Relaxed structures: P-3m1 SnS2(0001) on P63/mmc BN(0001)

4 cells of SnS2(0001) on 9 of BN(0001), with [2-1-10] along [11-20]; the film is strained by +2.4% and +2.4% in the plane and −2.1% along its normal. The learned potential PET-MAD placed the film on the substrate, for up to three pairs of terminations. DFT then relaxed up to 6 Å on each side of the interface, with the rest of the substrate held and the rest of the film rigid, and the same atoms of each slab alone.

The interface (54 B, 54 N, 32 S and 16 Sn atoms), relaxed in r2SCAN+rVV10:
156
Lattice="7.5069 0 0 -3.7534 6.5011 0 0 0 53.76" pbc="T T F"
N 1.268 0.723 6.785
N 3.77 0.723 6.785
N 6.272 0.723 6.785
B 0.017 1.445 6.785
B 2.519 1.445 6.785
B 5.021 1.445 6.785
N 0.016 2.89 6.785
N 2.519 2.89 6.785
N 5.021 2.89 6.785
B -1.234 3.612 6.785
B 1.268 3.612 6.785
B 3.77 3.612 6.785
N -1.235 5.057 6.785
N 1.268 5.057 6.785
N 3.77 5.057 6.785
B -2.486 5.779 6.785
B 0.017 5.779 6.785
B 2.519 5.779 6.785
B 1.242 0.713 10.108
B 3.744 0.713 10.108
B 6.246 0.713 10.108
N -0.01 1.436 10.108
N 2.493 1.436 10.108
N 4.995 1.436 10.108
B -0.01 2.88 10.108
B 2.493 2.88 10.108
B 4.995 2.88 10.108
N -1.261 3.603 10.108
N 1.241 3.603 10.108
N 3.744 3.603 10.108
B -1.261 5.047 10.108
B 1.242 5.047 10.108
B 3.744 5.047 10.108
N -2.512 5.77 10.108
N -0.01 5.77 10.108
N 2.492 5.77 10.108
N 1.251 0.722 13.477
N 3.753 0.722 13.477
N 6.256 0.722 13.477
B 0 1.445 13.477
B 2.502 1.445 13.477
B 5.005 1.445 13.477
N 0 2.889 13.477
N 2.502 2.889 13.477
N 5.005 2.889 13.477
B -1.251 3.612 13.477
B 1.251 3.612 13.477
B 3.753 3.612 13.477
N -1.251 5.056 13.477
N 1.251 5.056 13.477
N 3.753 5.056 13.477
B -2.502 5.779 13.477
B 0 5.779 13.477
B 2.502 5.779 13.477
B 1.251 0.722 16.712
B 3.753 0.722 16.712
B 6.256 0.722 16.712
N 0 1.445 16.712
N 2.502 1.445 16.712
N 5.005 1.445 16.712
B 0 2.889 16.712
B 2.502 2.889 16.712
B 5.005 2.889 16.712
N -1.251 3.612 16.712
N 1.251 3.612 16.712
N 3.753 3.612 16.712
B -1.251 5.056 16.712
B 1.251 5.056 16.712
B 3.753 5.056 16.712
N -2.502 5.779 16.712
N 0 5.779 16.712
N 2.502 5.779 16.712
N 1.246 0.717 20.034
N 3.749 0.717 20.034
N 6.251 0.717 20.034
B -0.005 1.44 20.034
B 2.498 1.438 20.035
B 5 1.44 20.035
N -0.004 2.884 20.034
N 2.498 2.883 20.033
N 5.001 2.885 20.033
B -1.255 3.607 20.035
B 1.248 3.606 20.035
B 3.749 3.606 20.035
N -1.254 5.052 20.035
N 1.248 5.051 20.035
N 3.75 5.051 20.033
B -2.506 5.774 20.035
B -0.003 5.773 20.035
B 2.499 5.774 20.035
B 3.745 0.731 23.335
N 2.494 1.452 23.321
N 4.997 1.452 23.324
B 2.495 2.897 23.319
B 4.997 2.896 23.319
N -1.259 3.618 23.343
N 1.244 3.619 23.346
N 3.747 3.618 23.299
B 3.747 5.062 23.335
B 1.244 0.729 23.351
B 6.248 0.728 23.351
N -0.008 1.451 23.362
B -0.007 2.896 23.352
B -1.258 5.063 23.354
B 1.244 5.063 23.355
N -2.51 5.786 23.352
N -0.007 5.787 23.363
N 2.495 5.784 23.353
S 1.838 0.706 26.692
S 5.592 0.711 26.698
S -0.042 3.965 26.692
S 3.709 3.966 26.698
Sn -0.037 1.796 28.125
Sn 3.712 1.793 28.127
Sn -1.919 5.043 28.129
Sn 1.832 5.046 28.131
S 1.839 2.878 29.563
S 5.59 2.873 29.559
S -0.047 6.127 29.564
S 3.711 6.13 29.559
S 1.838 0.714 32.521
S 5.591 0.714 32.521
S -0.039 3.964 32.521
S 3.714 3.964 32.521
Sn -0.039 1.797 33.954
Sn 3.714 1.797 33.954
Sn -1.916 5.048 33.954
Sn 1.838 5.048 33.954
S 1.838 2.881 35.387
S 5.591 2.881 35.387
S -0.039 6.131 35.387
S 3.714 6.131 35.387
S 1.838 0.714 38.325
S 5.591 0.714 38.325
S -0.039 3.964 38.325
S 3.714 3.964 38.325
Sn -0.039 1.797 39.758
Sn 3.714 1.797 39.758
Sn -1.916 5.048 39.758
Sn 1.838 5.048 39.758
S 1.838 2.881 41.19
S 5.591 2.881 41.19
S -0.039 6.131 41.19
S 3.714 6.131 41.19
S 1.835 0.716 44.139
S 5.589 0.716 44.139
S -0.042 3.967 44.139
S 3.712 3.967 44.139
Sn -0.039 1.8 45.572
Sn 3.714 1.8 45.572
Sn -1.916 5.05 45.572
Sn 1.837 5.05 45.572
S 1.837 2.884 47.004
S 5.59 2.884 47.004
S -0.04 6.134 47.004
S 3.714 6.134 47.004

The strained slab of P-3m1 SnS2(0001) alone (32 S and 16 Sn atoms), relaxed in r2SCAN+rVV10:
48
Lattice="7.5069 0 0 -3.7534 6.5011 0 0 0 33.6" pbc="T T F"
S 1.844 0.714 6.651
S 5.596 0.715 6.651
S -0.033 3.965 6.65
S 3.72 3.965 6.65
Sn -0.032 1.799 8.081
Sn 3.721 1.799 8.081
Sn -1.909 5.049 8.081
Sn 1.844 5.05 8.081
S 1.845 2.881 9.515
S 5.597 2.881 9.514
S -0.032 6.13 9.514
S 3.721 6.131 9.514
S 1.845 0.716 12.467
S 5.598 0.716 12.467
S -0.032 3.967 12.467
S 3.721 3.967 12.467
Sn -0.032 1.8 13.9
Sn 3.721 1.8 13.9
Sn -1.909 5.051 13.9
Sn 1.845 5.051 13.9
S 1.845 2.883 15.333
S 5.598 2.883 15.333
S -0.032 6.134 15.333
S 3.721 6.134 15.333
S 1.845 0.716 18.271
S 5.598 0.716 18.271
S -0.032 3.967 18.271
S 3.721 3.967 18.271
Sn -0.032 1.8 19.704
Sn 3.721 1.8 19.704
Sn -1.909 5.051 19.704
Sn 1.845 5.051 19.704
S 1.845 2.883 21.137
S 5.598 2.883 21.137
S -0.032 6.134 21.137
S 3.721 6.134 21.137
S 1.842 0.719 24.085
S 5.596 0.719 24.085
S -0.035 3.97 24.085
S 3.719 3.97 24.085
Sn -0.033 1.803 25.518
Sn 3.721 1.803 25.518
Sn -1.909 5.053 25.518
Sn 1.844 5.053 25.518
S 1.844 2.886 26.95
S 5.597 2.886 26.95
S -0.033 6.137 26.95
S 3.721 6.137 26.95
